Computed properties of CdInN (P4/nmm)

CdInN was derived from CaInN (P4/nmm; itself a constructed crystal) by replacing Ca by Zn, then replacing Zn by Cd.

r2SCAN+rVV10: meta-GGA DFT (VASP), gave the structure
rev-vdW-DF2: plane-wave DFT (VASP), relaxed for itself

Computing times, on virtual CPUs of a shared Intel Xeon server
Method | k-points | One run
r2SCAN+rVV10 (VASP) | 11×11×3 | 2.8 min on 4 CPUs
rev-vdW-DF2 (VASP) | 11×11×3 | 95 s on 1 CPU
MVS (VASP) | 11×11×3 | 4.6 min on 1 CPU
revTPSS (VASP) | 11×11×3 | 4 min on 2 CPUs
HSE06 (VASP) | 12×12×4 | 32 min on 16 CPUs
One run is the wall time to compute the 6-atom cell from scratch, at fixed geometry with those k-points, plus any analysis of its bands, orbitals and charges, which differs between methods. HSE06 (VASP) takes its exact exchange from every second k-point along each axis.

The cell's proportions changed by 37% as it relaxed. A machine-learned potential finds that this structure, once disturbed, distorts and gains at least 20 meV per atom. The density of states is a broadened average over interpolated bands, and can be 20% or more from the value at the Fermi level itself.

The crystal is tetragonal (P4/nmm). Its primitive cell in POSCAR format:
CdInN
1.0
3.4582 0 0
0 3.4582 0
0 0 8.6127
N Cd In
2 2 2
Direct
0.5 0 0.844
0 0.5 0.156
0.5 0 0.123
0 0.5 0.877
0.5 0 0.6003
0 0.5 0.3997

Property | Method and value
Formation energy (eV/atom) | r2SCAN+rVV10 gives 0.327, rev-vdW-DF2 gives 0.422
Volume per atom (Å³) | r2SCAN+rVV10 gives 17.17, rev-vdW-DF2 gives 17.59
Density of states at E_F (states/eV per atom) | r2SCAN+rVV10 gives 0.13, rev-vdW-DF2 gives 0.16

It has no band gap in r2SCAN+rVV10. It has none in HSE06 either. Local-orbital LDA in the program SIESTA disagrees on the formation energy, giving 0.147 eV/atom.

In r2SCAN+rVV10 it is unstable against its elements.